Relaxed structures from a DFT study of Ni(tmeda)Cl2 adsorbed on Al/Ni-terminated NiAl(110) precovered with 6.1 Cl per nm²

They can include metastable forms and reference structures, such as a clean host or a free molecule. Learned potentials proposed many of the starting structures, and made any amorphous part.

A slab (Al56Cl10Ni56), relaxed in rev-vdW-DF2 with the first 56 atoms held:
122
Lattice="14.112 0 0 -4.704 11.6418 0 0 0 22.5" pbc="T T F"
Ni 0 0 6
Ni 7.056 0 6
Al 4.704 0.832 6
Al 11.76 0.832 6
Ni 2.352 1.663 6
Ni 9.408 1.663 6
Al 0 2.495 6
Al 7.056 2.495 6
Ni 4.704 3.326 6
Ni 11.76 3.326 6
Al 2.352 4.158 6
Al 9.408 4.158 6
Ni 0 4.989 6
Ni 7.056 4.989 6
Al -2.352 5.821 6
Al 4.704 5.821 6
Ni 2.352 6.652 6
Ni 9.408 6.652 6
Al 0 7.484 6
Al 7.056 7.484 6
Ni -2.352 8.316 6
Ni 4.704 8.316 6
Al 2.352 9.147 6
Al 9.408 9.147 6
Ni 0 9.979 6
Ni 7.056 9.979 6
Al -2.352 10.81 6
Al 4.704 10.81 6
Ni 3.528 0 8.037
Ni 10.584 0 8.037
Al 1.176 0.832 8.037
Al 8.232 0.832 8.037
Ni 5.88 1.663 8.037
Ni 12.936 1.663 8.037
Al 3.528 2.495 8.037
Al 10.584 2.495 8.037
Ni 1.176 3.326 8.037
Ni 8.232 3.326 8.037
Al -1.176 4.158 8.037
Al 5.88 4.158 8.037
Ni 3.528 4.989 8.037
Ni 10.584 4.989 8.037
Al 1.176 5.821 8.037
Al 8.232 5.821 8.037
Ni -1.176 6.652 8.037
Ni 5.88 6.652 8.037
Al 3.528 7.484 8.037
Al 10.584 7.484 8.037
Ni 1.176 8.316 8.037
Ni 8.232 8.316 8.037
Al -1.176 9.147 8.037
Al 5.88 9.147 8.037
Ni -3.528 9.979 8.037
Ni 3.528 9.979 8.037
Al 1.176 10.81 8.037
Al 8.232 10.81 8.037
Al 11.765 0.824 10.04
Al 2.347 4.165 10.04
Al -2.329 5.824 10.015
Al 4.727 5.812 9.99
Ni 9.436 6.662 10.037
Ni -2.352 8.316 10.049
Ni -0.028 9.969 10.037
Al -2.375 10.807 10.015
Al 4.681 10.819 9.99
Ni -0.005 0.013 10.132
Ni 7.042 0.008 10.075
Al 4.689 0.83 10.056
Ni 2.353 1.667 10.1
Ni 9.399 1.67 10.134
Al 0 2.495 10.059
Al 7.056 2.495 10.07
Ni 4.714 3.319 10.134
Ni 11.759 3.322 10.1
Al 9.423 4.159 10.056
Ni 0.006 4.976 10.132
Ni 7.07 4.981 10.075
Ni 2.373 6.648 10.144
Al 0.013 7.479 10.075
Al 7.077 7.498 10.062
Ni 4.704 8.315 10.117
Al 2.331 9.133 10.062
Al 9.396 9.152 10.075
Ni 7.036 9.983 10.143
Ni 3.579 5.015 11.892
Ni 10.592 5.128 11.939
Ni 5.852 6.631 11.919
Ni 3.557 9.999 11.919
Ni -1.184 11.502 11.939
Ni 5.828 11.616 11.892
Ni 5.868 1.624 12.037
Ni 12.899 1.666 12.024
Ni 1.214 3.323 12.024
Ni 8.244 3.365 12.037
Ni -1.196 6.652 11.995
Ni -3.507 9.979 11.995
Al 1.148 0.927 12.109
Al 8.136 0.889 12.129
Al 3.512 2.491 12.133
Al 10.6 2.497 12.133
Al -1.148 4.062 12.109
Al 5.976 4.1 12.129
Al 8.264 5.851 12.074
Al 10.554 7.575 12.126
Ni 1.153 8.316 12.081
Ni 8.255 8.315 12.081
Al -1.146 9.056 12.126
Al 1.144 10.78 12.074
Al 1.158 5.853 12.161
Al 3.536 7.511 12.151
Al 5.872 9.12 12.151
Al 8.25 10.778 12.161
Cl -2.02 5.279 13.864
Cl 5.099 5.375 13.859
Cl 4.309 11.255 13.859
Cl -2.683 11.352 13.864
Cl 12.761 0.429 14.053
Cl 4.636 2.042 14.073
Cl 9.476 2.947 14.073
Cl 1.351 4.56 14.053
Cl 2.495 7.94 14.127
Cl 6.913 8.691 14.127

A slab (Al56Cl10Ni56), relaxed in rev-vdW-DF2 with the first 56 atoms held:
122
Lattice="14.112 0 0 -4.704 11.6418 0 0 0 22.5" pbc="T T F"
Ni 0 0 6
Ni 7.056 0 6
Al 4.704 0.832 6
Al 11.76 0.832 6
Ni 2.352 1.663 6
Ni 9.408 1.663 6
Al 0 2.495 6
Al 7.056 2.495 6
Ni 4.704 3.326 6
Ni 11.76 3.326 6
Al 2.352 4.158 6
Al 9.408 4.158 6
Ni 0 4.989 6
Ni 7.056 4.989 6
Al -2.352 5.821 6
Al 4.704 5.821 6
Ni 2.352 6.652 6
Ni 9.408 6.652 6
Al 0 7.484 6
Al 7.056 7.484 6
Ni -2.352 8.316 6
Ni 4.704 8.316 6
Al 2.352 9.147 6
Al 9.408 9.147 6
Ni 0 9.979 6
Ni 7.056 9.979 6
Al -2.352 10.81 6
Al 4.704 10.81 6
Ni 3.528 0 8.037
Ni 10.584 0 8.037
Al 1.176 0.832 8.037
Al 8.232 0.832 8.037
Ni 5.88 1.663 8.037
Ni 12.936 1.663 8.037
Al 3.528 2.495 8.037
Al 10.584 2.495 8.037
Ni 1.176 3.326 8.037
Ni 8.232 3.326 8.037
Al -1.176 4.158 8.037
Al 5.88 4.158 8.037
Ni 3.528 4.989 8.037
Ni 10.584 4.989 8.037
Al 1.176 5.821 8.037
Al 8.232 5.821 8.037
Ni -1.176 6.652 8.037
Ni 5.88 6.652 8.037
Al 3.528 7.484 8.037
Al 10.584 7.484 8.037
Ni 1.176 8.316 8.037
Ni 8.232 8.316 8.037
Al -1.176 9.147 8.037
Al 5.88 9.147 8.037
Ni -3.528 9.979 8.037
Ni 3.528 9.979 8.037
Al 1.176 10.81 8.037
Al 8.232 10.81 8.037
Al 4.729 0.805 9.985
Al 2.379 4.134 10.042
Al 9.403 4.116 10.023
Al -2.315 5.799 10.008
Al 4.716 5.802 10.023
Al 7.076 7.475 10.035
Al 2.341 9.115 10.048
Al 9.447 9.131 10.047
Al -2.338 10.783 10.028
Al 4.7 10.797 10.002
Ni 2.359 11.614 10.038
Al 11.771 0.797 10.063
Ni 9.41 1.638 10.142
Ni 2.373 1.659 10.077
Al 0.018 2.454 10.062
Al 7.073 2.488 10.058
Ni 4.741 3.309 10.098
Ni 11.793 3.304 10.117
Ni 0.016 4.947 10.144
Ni 7.046 4.964 10.092
Ni 2.379 6.62 10.131
Ni 9.413 6.625 10.086
Al 0.039 7.442 10.086
Ni -2.291 8.303 10.123
Ni 4.717 8.309 10.099
Ni 0.01 9.934 10.063
Ni 7.078 9.973 10.113
Ni 9.398 11.607 10.149
Ni 10.586 4.981 11.841
Ni 3.608 0.004 11.87
Ni 5.844 1.602 11.93
Ni 3.571 4.971 11.941
Ni 5.925 6.567 11.918
Ni 3.511 9.941 11.904
Ni 5.813 11.551 11.949
Ni 12.931 1.644 12.013
Ni 1.209 3.34 11.977
Ni 8.234 3.317 12.037
Ni -1.228 6.644 11.976
Ni 8.256 8.354 11.961
Ni -3.488 10.009 11.989
Al 1.24 0.809 12.111
Al 8.111 0.847 12.136
Al 10.637 2.44 12.123
Al 8.232 5.798 12.122
Al 10.585 7.469 12.087
Ni 1.198 8.344 12.052
Al 5.918 9.097 12.117
Al 3.578 2.432 12.174
Al -1.124 4.085 12.197
Al 5.941 4.06 12.244
Al 1.232 5.776 12.169
Al 3.55 7.484 12.16
Al -1.116 9.128 12.22
Al 1.17 10.8 12.175
Al 8.257 10.758 12.239
Cl 4.454 11.39 13.9
Cl 1.811 2.201 13.985
Cl 9.659 3.249 14.014
Cl -1.425 5.438 14.031
Cl 8.952 7.178 13.977
Cl 5.293 7.733 13.982
Cl 12.949 0.474 14.098
Cl 4.48 4.355 14.055
Cl 1.67 7.096 14.067
Cl -2.45 9.536 14.079

A slab (Al56Cl10Ni56), relaxed in rev-vdW-DF2 with the first 56 atoms held:
122
Lattice="14.112 0 0 -4.704 11.6418 0 0 0 22.5" pbc="T T F"
Ni 0 0 6
Ni 7.056 0 6
Al 4.704 0.832 6
Al 11.76 0.832 6
Ni 2.352 1.663 6
Ni 9.408 1.663 6
Al 0 2.495 6
Al 7.056 2.495 6
Ni 4.704 3.326 6
Ni 11.76 3.326 6
Al 2.352 4.158 6
Al 9.408 4.158 6
Ni 0 4.989 6
Ni 7.056 4.989 6
Al -2.352 5.821 6
Al 4.704 5.821 6
Ni 2.352 6.652 6
Ni 9.408 6.652 6
Al 0 7.484 6
Al 7.056 7.484 6
Ni -2.352 8.316 6
Ni 4.704 8.316 6
Al 2.352 9.147 6
Al 9.408 9.147 6
Ni 0 9.979 6
Ni 7.056 9.979 6
Al -2.352 10.81 6
Al 4.704 10.81 6
Ni 3.528 0 8.037
Ni 10.584 0 8.037
Al 1.176 0.832 8.037
Al 8.232 0.832 8.037
Ni 5.88 1.663 8.037
Ni 12.936 1.663 8.037
Al 3.528 2.495 8.037
Al 10.584 2.495 8.037
Ni 1.176 3.326 8.037
Ni 8.232 3.326 8.037
Al -1.176 4.158 8.037
Al 5.88 4.158 8.037
Ni 3.528 4.989 8.037
Ni 10.584 4.989 8.037
Al 1.176 5.821 8.037
Al 8.232 5.821 8.037
Ni -1.176 6.652 8.037
Ni 5.88 6.652 8.037
Al 3.528 7.484 8.037
Al 10.584 7.484 8.037
Ni 1.176 8.316 8.037
Ni 8.232 8.316 8.037
Al -1.176 9.147 8.037
Al 5.88 9.147 8.037
Ni -3.528 9.979 8.037
Ni 3.528 9.979 8.037
Al 1.176 10.81 8.037
Al 8.232 10.81 8.037
Al 9.411 4.133 10.011
Al 2.348 4.159 10.001
Al -2.307 5.821 10.019
Al 4.739 5.812 10.049
Al -2.362 10.802 10.007
Al 4.699 10.803 9.994
Al 4.705 0.822 10.061
Al 11.774 0.808 10.058
Ni 2.367 1.656 10.089
Ni 9.409 1.651 10.12
Al -0.005 2.465 10.064
Al 7.048 2.492 10.071
Ni 4.711 3.323 10.149
Ni 11.774 3.308 10.096
Ni -0.001 4.943 10.125
Ni 7.063 4.969 10.12
Ni 2.387 6.659 10.112
Ni 9.438 6.658 10.091
Al 0.015 7.469 10.08
Al 7.077 7.469 10.065
Ni -2.327 8.315 10.053
Ni 4.715 8.31 10.085
Al 2.347 9.132 10.06
Al 9.415 9.134 10.059
Ni -0.016 9.954 10.051
Ni 7.051 9.982 10.072
Ni 2.353 11.64 10.063
Ni 9.399 11.621 10.145
Ni 10.615 4.99 11.829
Ni 3.525 4.96 11.896
Ni 3.579 9.986 11.918
Ni -1.17 11.479 11.944
Ni 5.838 11.582 11.92
Ni 5.893 1.629 12.043
Ni 1.222 3.29 11.967
Ni 8.256 3.356 11.993
Ni 5.883 6.663 12.03
Ni 8.259 8.33 12.022
Ni -3.486 9.942 11.963
Al 1.164 0.896 12.108
Al 8.148 0.876 12.121
Ni 12.926 1.615 12.055
Al 3.538 2.447 12.127
Al 10.627 2.459 12.127
Al 8.274 5.826 12.103
Al 1.15 5.863 12.067
Ni -1.199 6.607 12.056
Al 10.619 7.505 12.139
Ni 1.198 8.313 12.075
Al -1.118 9.029 12.13
Al 5.937 9.088 12.101
Al 1.168 10.785 12.079
Al -1.14 4.033 12.177
Al 5.928 4.126 12.197
Al 3.595 7.478 12.168
Al 8.233 10.727 12.218
Cl 2.026 4.651 13.833
Cl -2.641 11.31 13.854
Cl 4.384 11.333 13.88
Cl 9.549 3.165 14.021
Cl 9.101 7.052 14.028
Cl 12.818 0.396 14.111
Cl 4.664 2.133 14.094
Cl -1.461 5.304 14.053
Cl 5.975 5.463 14.08
Cl 2.489 8.008 14.099

A slab (Al56Cl10Ni56), relaxed in rev-vdW-DF2 with the first 56 atoms held:
122
Lattice="14.112 0 0 -4.704 11.6418 0 0 0 22.5" pbc="T T F"
Ni 0 0 6
Ni 7.056 0 6
Al 4.704 0.832 6
Al 11.76 0.832 6
Ni 2.352 1.663 6
Ni 9.408 1.663 6
Al 0 2.495 6
Al 7.056 2.495 6
Ni 4.704 3.326 6
Ni 11.76 3.326 6
Al 2.352 4.158 6
Al 9.408 4.158 6
Ni 0 4.989 6
Ni 7.056 4.989 6
Al -2.352 5.821 6
Al 4.704 5.821 6
Ni 2.352 6.652 6
Ni 9.408 6.652 6
Al 0 7.484 6
Al 7.056 7.484 6
Ni -2.352 8.316 6
Ni 4.704 8.316 6
Al 2.352 9.147 6
Al 9.408 9.147 6
Ni 0 9.979 6
Ni 7.056 9.979 6
Al -2.352 10.81 6
Al 4.704 10.81 6
Ni 3.528 0 8.037
Ni 10.584 0 8.037
Al 1.176 0.832 8.037
Al 8.232 0.832 8.037
Ni 5.88 1.663 8.037
Ni 12.936 1.663 8.037
Al 3.528 2.495 8.037
Al 10.584 2.495 8.037
Ni 1.176 3.326 8.037
Ni 8.232 3.326 8.037
Al -1.176 4.158 8.037
Al 5.88 4.158 8.037
Ni 3.528 4.989 8.037
Ni 10.584 4.989 8.037
Al 1.176 5.821 8.037
Al 8.232 5.821 8.037
Ni -1.176 6.652 8.037
Ni 5.88 6.652 8.037
Al 3.528 7.484 8.037
Al 10.584 7.484 8.037
Ni 1.176 8.316 8.037
Ni 8.232 8.316 8.037
Al -1.176 9.147 8.037
Al 5.88 9.147 8.037
Ni -3.528 9.979 8.037
Ni 3.528 9.979 8.037
Al 1.176 10.81 8.037
Al 8.232 10.81 8.037
Al 4.708 0.836 10.042
Al 11.751 0.833 10.024
Al 7.07 2.51 10.05
Al 4.703 5.834 10
Al 11.757 5.808 9.992
Al 0.017 7.489 10.031
Al 7.045 7.494 10.047
Ni 4.696 8.307 10.043
Al -2.335 10.806 10.037
Al 4.675 10.815 9.991
Ni 0.006 0.005 10.128
Ni 7.041 0.019 10.074
Ni 9.393 1.678 10.076
Al 0.014 2.473 10.075
Ni 4.705 3.339 10.082
Ni 11.758 3.319 10.129
Al 2.348 4.147 10.053
Al 9.4 4.17 10.061
Ni 0.006 4.991 10.1
Ni 7.078 5.01 10.122
Ni 9.389 6.641 10.107
Ni 2.354 6.666 10.117
Ni -2.373 8.308 10.096
Al 9.391 9.149 10.062
Al 2.341 9.162 10.056
Ni 0.033 9.991 10.128
Ni 7.051 9.979 10.096
Ni 2.345 1.648 10.151
Ni 5.942 1.63 11.949
Ni 3.545 5.027 11.912
Ni 10.608 5.041 11.942
Ni -1.213 6.677 11.858
Ni 5.803 11.591 11.873
Ni 3.535 0.028 11.954
Ni 12.886 1.595 11.985
Ni 8.266 3.304 12.027
Ni 1.203 3.351 12.042
Ni 5.872 6.623 11.95
Ni 1.159 8.326 12.006
Ni 8.172 8.264 11.997
Ni 3.556 10.017 11.958
Ni -3.526 10.055 11.961
Al 3.544 2.532 12.135
Al 10.533 2.476 12.143
Al -1.108 4.114 12.094
Al 5.892 4.132 12.077
Al 10.53 7.518 12.114
Al 3.514 7.615 12.134
Al -1.182 9.153 12.11
Al 5.83 9.171 12.139
Al 1.186 0.816 12.247
Al 8.234 0.806 12.193
Al 1.199 5.775 12.174
Al 8.214 5.855 12.242
Al 8.215 10.798 12.155
Al 1.25 10.78 12.25
Cl -2.078 5.233 13.863
Cl 4.385 6.334 13.874
Cl 11.71 1.845 14.026
Cl 5.118 2.758 13.966
Cl -2.919 8.846 13.973
Cl 7.713 9.485 14.047
Cl -0.258 11 14.046
Cl 1.409 2.158 14.131
Cl 8.149 4.483 14.109
Cl 0.986 7.068 14.062

A slab (Al56C6Cl12H16N2Ni57, net moment 0.6 μB), relaxed in rev-vdW-DF2 with the first 56 atoms held:
149
Lattice="14.112 0 0 -4.704 11.6418 0 0 0 27.5" pbc="T T F"
Ni 0 0 6
Ni 7.056 0 6
Al 4.704 0.832 6
Al 11.76 0.832 6
Ni 2.352 1.663 6
Ni 9.408 1.663 6
Al 0 2.495 6
Al 7.056 2.495 6
Ni 4.704 3.326 6
Ni 11.76 3.326 6
Al 2.352 4.158 6
Al 9.408 4.158 6
Ni 0 4.989 6
Ni 7.056 4.989 6
Al -2.352 5.821 6
Al 4.704 5.821 6
Ni 2.352 6.652 6
Ni 9.408 6.652 6
Al 0 7.484 6
Al 7.056 7.484 6
Ni -2.352 8.316 6
Ni 4.704 8.316 6
Al 2.352 9.147 6
Al 9.408 9.147 6
Ni 0 9.979 6
Ni 7.056 9.979 6
Al -2.352 10.81 6
Al 4.704 10.81 6
Ni 3.528 0 8.037
Ni 10.584 0 8.037
Al 1.176 0.832 8.037
Al 8.232 0.832 8.037
Ni 5.88 1.663 8.037
Ni 12.936 1.663 8.037
Al 3.528 2.495 8.037
Al 10.584 2.495 8.037
Ni 1.176 3.326 8.037
Ni 8.232 3.326 8.037
Al -1.176 4.158 8.037
Al 5.88 4.158 8.037
Ni 3.528 4.989 8.037
Ni 10.584 4.989 8.037
Al 1.176 5.821 8.037
Al 8.232 5.821 8.037
Ni -1.176 6.652 8.037
Ni 5.88 6.652 8.037
Al 3.528 7.484 8.037
Al 10.584 7.484 8.037
Ni 1.176 8.316 8.037
Ni 8.232 8.316 8.037
Al -1.176 9.147 8.037
Al 5.88 9.147 8.037
Ni -3.528 9.979 8.037
Ni 3.528 9.979 8.037
Al 1.176 10.81 8.037
Al 8.232 10.81 8.037
Al 4.701 0.791 9.992
Al 11.78 0.811 10.039
Ni 2.377 1.653 10.035
Al 0.018 2.462 10.037
Al 7.065 2.477 10.018
Ni 4.691 3.323 10.048
Al 2.35 4.127 10.037
Al -2.322 5.792 10.043
Al 4.74 5.796 10.009
Al 2.375 9.137 10.042
Al 9.448 9.093 10.028
Al -2.327 10.768 10.025
Al 4.72 10.784 9.988
Ni 9.407 1.628 10.098
Ni 11.788 3.306 10.102
Al 9.422 4.13 10.057
Ni 0.013 4.961 10.12
Ni 2.389 6.636 10.1
Al 7.093 7.448 10.076
Al 0.036 7.461 10.059
Ni -2.294 8.294 10.148
Ni 4.733 8.309 10.1
Ni 0.035 9.942 10.147
Ni 7.064 9.945 10.106
Ni 2.339 11.617 10.114
Ni 9.412 11.587 10.068
Ni 7.084 4.976 10.187
Ni 9.415 6.608 10.192
Ni 5.794 1.62 11.877
Ni 3.523 4.984 11.898
Ni -3.478 9.984 11.943
Ni 3.563 10.051 11.916
Ni -1.144 11.612 11.922
Ni 5.831 11.631 11.897
Ni 13 1.636 11.957
Ni 1.187 3.253 11.966
Ni 8.197 3.304 11.957
Ni 10.61 4.979 11.955
Ni 5.863 6.621 11.966
Ni -1.149 6.659 11.977
Ni 8.269 8.348 11.986
Ni 1.211 8.357 11.963
Al 1.249 0.752 12.06
Al 8.18 0.847 12.132
Al 10.614 2.441 12.106
Al 5.882 4.033 12.133
Al 1.223 5.775 12.118
Al 3.564 7.479 12.106
Al 8.243 10.805 12.119
Al 3.54 2.402 12.189
Al -1.129 4.099 12.183
Al 10.674 7.401 12.159
Al 5.969 9.026 12.168
Al -1.134 9.166 12.339
Al 1.177 10.84 12.327
Al 8.243 5.793 12.36
Cl 4.867 5.162 13.885
Cl 9.733 8.649 13.878
Cl 5.082 10.309 13.877
Cl 11.222 3.829 13.962
Cl -0.23 5.734 13.986
Cl 2.397 7.797 14.026
Cl 13.02 0.407 14.08
Cl 8.418 2.093 14.052
Cl 2.122 2.779 14.109
Cl 8.193 5.704 14.562
Cl 1.483 10.992 14.64
Cl -1.048 9.078 14.685
H 4.481 2.408 15.27
H -3.386 10.642 15.316
H 6.176 1.88 15.462
H 1.624 0.692 15.761
Ni -0.452 10.975 15.766
C 5.258 2.143 15.995
C -3.25 11.327 16.159
H 5.454 3.011 16.651
H -2.657 8.853 16.712
N 4.797 0.99 16.809
H -4.165 11.326 16.78
H 2.941 1.962 16.868
N -2.085 10.878 16.961
H 6.771 0.326 17.145
C -2.382 9.537 17.521
C 3.584 1.402 17.562
C 5.888 0.6 17.734
H -1.493 9.147 18.034
C 2.871 0.176 18.083
H -3.222 9.609 18.236
H 0.888 11.379 18.342
H 6.143 1.448 18.397
H 3.857 2.085 18.388
H 1.919 0.451 18.574
H -1.215 11.294 18.827

A slab (Al56C6Cl12H16N2Ni57, net moment 0.9 μB), relaxed in rev-vdW-DF2 with the first 56 atoms held:
149
Lattice="14.112 0 0 -4.704 11.6418 0 0 0 27.5" pbc="T T F"
Ni 0 0 6
Ni 7.056 0 6
Al 4.704 0.832 6
Al 11.76 0.832 6
Ni 2.352 1.663 6
Ni 9.408 1.663 6
Al 0 2.495 6
Al 7.056 2.495 6
Ni 4.704 3.326 6
Ni 11.76 3.326 6
Al 2.352 4.158 6
Al 9.408 4.158 6
Ni 0 4.989 6
Ni 7.056 4.989 6
Al -2.352 5.821 6
Al 4.704 5.821 6
Ni 2.352 6.652 6
Ni 9.408 6.652 6
Al 0 7.484 6
Al 7.056 7.484 6
Ni -2.352 8.316 6
Ni 4.704 8.316 6
Al 2.352 9.147 6
Al 9.408 9.147 6
Ni 0 9.979 6
Ni 7.056 9.979 6
Al -2.352 10.81 6
Al 4.704 10.81 6
Ni 3.528 0 8.037
Ni 10.584 0 8.037
Al 1.176 0.832 8.037
Al 8.232 0.832 8.037
Ni 5.88 1.663 8.037
Ni 12.936 1.663 8.037
Al 3.528 2.495 8.037
Al 10.584 2.495 8.037
Ni 1.176 3.326 8.037
Ni 8.232 3.326 8.037
Al -1.176 4.158 8.037
Al 5.88 4.158 8.037
Ni 3.528 4.989 8.037
Ni 10.584 4.989 8.037
Al 1.176 5.821 8.037
Al 8.232 5.821 8.037
Ni -1.176 6.652 8.037
Ni 5.88 6.652 8.037
Al 3.528 7.484 8.037
Al 10.584 7.484 8.037
Ni 1.176 8.316 8.037
Ni 8.232 8.316 8.037
Al -1.176 9.147 8.037
Al 5.88 9.147 8.037
Ni -3.528 9.979 8.037
Ni 3.528 9.979 8.037
Al 1.176 10.81 8.037
Al 8.232 10.81 8.037
Al 4.704 0.791 10.045
Al 11.774 0.838 10.023
Al 7.05 2.472 10.042
Al 9.41 4.152 10.012
Al 4.697 5.8 10.001
Al 11.757 5.808 10.024
Al 0.014 7.478 10.032
Al 2.361 9.13 10.029
Al 9.388 9.135 10.033
Al -2.324 10.813 10.024
Al 4.709 10.803 10.042
Ni 0.003 0.009 10.051
Ni 2.352 1.661 10.055
Ni 9.406 1.668 10.128
Al 0.031 2.502 10.059
Ni 4.708 3.302 10.072
Ni 11.781 3.311 10.13
Al 2.343 4.125 10.068
Ni 0 4.992 10.118
Ni 7.054 4.996 10.127
Ni 2.348 6.609 10.109
Ni 9.417 6.646 10.142
Al 7.092 7.49 10.058
Ni -2.353 8.309 10.078
Ni 4.739 8.306 10.103
Ni 0.011 9.955 10.138
Ni 7.056 9.987 10.089
Ni 2.372 11.618 10.13
Ni 12.965 1.663 11.938
Ni 8.276 3.318 11.913
Ni 10.516 5.011 11.917
Ni -1.153 6.602 11.91
Ni 5.885 6.621 11.884
Ni -3.529 9.986 11.877
Ni 5.96 11.61 11.916
Ni 5.811 1.625 11.959
Ni 3.562 4.912 11.961
Ni 1.204 8.304 11.96
Ni 3.519 9.947 11.957
Ni -1.209 11.636 12.016
Al 1.214 0.793 12.142
Al 3.528 2.46 12.115
Ni 1.186 3.316 12.102
Al 5.897 4.086 12.13
Al 3.527 7.487 12.069
Al 10.578 7.53 12.148
Ni 8.243 8.381 12.066
Al -1.201 9.126 12.148
Al 8.251 0.822 12.177
Al 10.597 2.508 12.182
Al -1.175 4.141 12.165
Al 1.19 5.785 12.18
Al 8.234 5.829 12.227
Al 5.919 9.146 12.181
Al 1.207 10.751 12.185
Al 8.286 10.796 12.159
Cl 4.475 6.144 13.813
Cl 6.663 0.728 14.002
Cl 9.977 1.028 13.976
Cl 7.285 3.981 14.036
Cl 11.409 4.147 14.003
Cl -2.1 7.378 13.993
Cl 1.301 7.144 14.068
Cl 8.389 7.206 14.143
Cl 4.56 9.433 14.06
Cl -0.583 10.404 14.077
Cl 13.228 0.844 14.16
Cl 0.949 3.474 14.39
H -3.21 10.032 14.854
H 3.709 2.843 15.078
H 9.158 10.045 15.224
H 3.95 1.096 15.354
Ni 0.978 1.445 15.353
C -3.95 10.078 15.662
C 3.785 2.061 15.846
H 10.29 9.201 16.324
H -1.72 10.957 16.391
N -3.777 11.332 16.431
H 4.646 2.29 16.503
H 2.356 4.142 16.494
N 2.526 2.037 16.629
H 8.27 11.452 16.846
C -2.468 11.281 17.127
C 2.339 3.362 17.262
C 9.218 11.448 17.397
C 2.59 1 17.689
H 1.369 3.392 17.776
H -2.491 10.525 17.936
H -0.118 0.741 17.966
H 3.148 3.552 17.992
H 3.596 0.977 18.149
H 9.226 10.591 18.098
H 1.88 1.286 18.479

A slab (Al56C6Cl12H16N2Ni57, net moment 0.6 μB), relaxed in rev-vdW-DF2 with the first 56 atoms held:
149
Lattice="14.112 0 0 -4.704 11.6418 0 0 0 27.5" pbc="T T F"
Ni 0 0 6
Ni 7.056 0 6
Al 4.704 0.832 6
Al 11.76 0.832 6
Ni 2.352 1.663 6
Ni 9.408 1.663 6
Al 0 2.495 6
Al 7.056 2.495 6
Ni 4.704 3.326 6
Ni 11.76 3.326 6
Al 2.352 4.158 6
Al 9.408 4.158 6
Ni 0 4.989 6
Ni 7.056 4.989 6
Al -2.352 5.821 6
Al 4.704 5.821 6
Ni 2.352 6.652 6
Ni 9.408 6.652 6
Al 0 7.484 6
Al 7.056 7.484 6
Ni -2.352 8.316 6
Ni 4.704 8.316 6
Al 2.352 9.147 6
Al 9.408 9.147 6
Ni 0 9.979 6
Ni 7.056 9.979 6
Al -2.352 10.81 6
Al 4.704 10.81 6
Ni 3.528 0 8.037
Ni 10.584 0 8.037
Al 1.176 0.832 8.037
Al 8.232 0.832 8.037
Ni 5.88 1.663 8.037
Ni 12.936 1.663 8.037
Al 3.528 2.495 8.037
Al 10.584 2.495 8.037
Ni 1.176 3.326 8.037
Ni 8.232 3.326 8.037
Al -1.176 4.158 8.037
Al 5.88 4.158 8.037
Ni 3.528 4.989 8.037
Ni 10.584 4.989 8.037
Al 1.176 5.821 8.037
Al 8.232 5.821 8.037
Ni -1.176 6.652 8.037
Ni 5.88 6.652 8.037
Al 3.528 7.484 8.037
Al 10.584 7.484 8.037
Ni 1.176 8.316 8.037
Ni 8.232 8.316 8.037
Al -1.176 9.147 8.037
Al 5.88 9.147 8.037
Ni -3.528 9.979 8.037
Ni 3.528 9.979 8.037
Al 1.176 10.81 8.037
Al 8.232 10.81 8.037
Al 4.72 0.776 10.002
Al 11.783 0.809 9.998
Al 7.066 2.446 10
Al 0.019 2.478 10.026
Ni 4.702 3.286 10.047
Al 2.352 4.116 10.024
Al 9.411 4.131 10.046
Al -2.335 5.798 10.046
Al 4.72 5.791 10.035
Al 9.447 9.114 10.034
Al -2.307 10.783 10.004
Al 4.737 10.773 10.046
Ni 0.023 0.002 10.072
Ni 2.348 1.624 10.059
Ni 9.414 1.631 10.111
Ni 11.763 3.31 10.098
Ni 0.016 4.968 10.105
Ni 7.069 4.963 10.1
Ni 2.373 6.609 10.11
Al 0.024 7.456 10.059
Al 7.096 7.46 10.057
Ni -2.308 8.304 10.148
Ni 4.747 8.291 10.137
Al 2.392 9.112 10.064
Ni 7.09 9.968 10.148
Ni 2.368 11.58 10.141
Ni 9.438 6.637 10.152
Ni 0.045 9.931 10.153
Ni 10.62 0.065 11.927
Ni 5.845 1.587 11.872
Ni 12.947 1.664 11.897
Ni 1.206 3.26 11.947
Ni 8.133 3.287 11.926
Ni 3.486 4.936 11.921
Ni -3.429 10.023 11.905
Ni -1.137 11.602 11.931
Ni 10.561 5.009 11.977
Ni -1.186 6.644 11.97
Ni 5.869 6.639 11.96
Ni 1.188 8.319 11.961
Ni 8.276 8.357 11.989
Ni 3.557 10.002 11.993
Al 3.579 2.391 12.12
Al 10.584 2.504 12.107
Al -1.153 4.111 12.114
Al 5.843 4.112 12.082
Al 8.235 5.759 12.143
Al 3.567 7.417 12.133
Al 8.349 10.769 12.129
Al 1.272 0.759 12.232
Al 8.261 0.78 12.168
Al 1.196 5.77 12.16
Al 10.634 7.458 12.207
Al 5.944 9.096 12.18
Al -1.152 9.149 12.337
Al 1.174 10.797 12.376
Cl 12.208 0.312 13.919
Cl 7.866 2.107 14.016
Cl 10.79 3.789 14.025
Cl 4.176 4.001 13.953
Cl -0.482 5.481 13.975
Cl 6.84 5.935 14.014
Cl 2.151 7.456 13.994
Cl 1.209 2.179 14.123
Cl 9.422 8.033 14.091
Cl 4.77 9.643 14.069
Cl -1.182 8.786 14.642
Cl 1.274 10.8 14.734
H -3.636 10.194 15.348
H 5.621 1.615 15.644
H 3.867 1.936 15.566
Ni -0.687 10.575 15.866
H 1.345 0.199 15.956
C 4.712 1.753 16.239
C -3.513 10.798 16.255
H -2.873 8.294 16.546
H 4.84 2.623 16.91
H 9.682 10.722 16.869
N 4.431 0.533 17.03
N -2.343 10.29 17.017
H 2.521 1.375 17.249
H 6.471 0.043 17.254
C -2.613 8.891 17.425
C 5.597 0.223 17.89
C 3.219 0.779 17.854
H -1.718 8.467 17.898
H -3.457 8.868 18.139
C -2.113 11.102 18.238
H 0.699 10.964 18.485
H 5.804 1.073 18.566
H 3.474 1.376 18.748
H -3.063 11.259 18.782
H -1.443 10.528 18.895
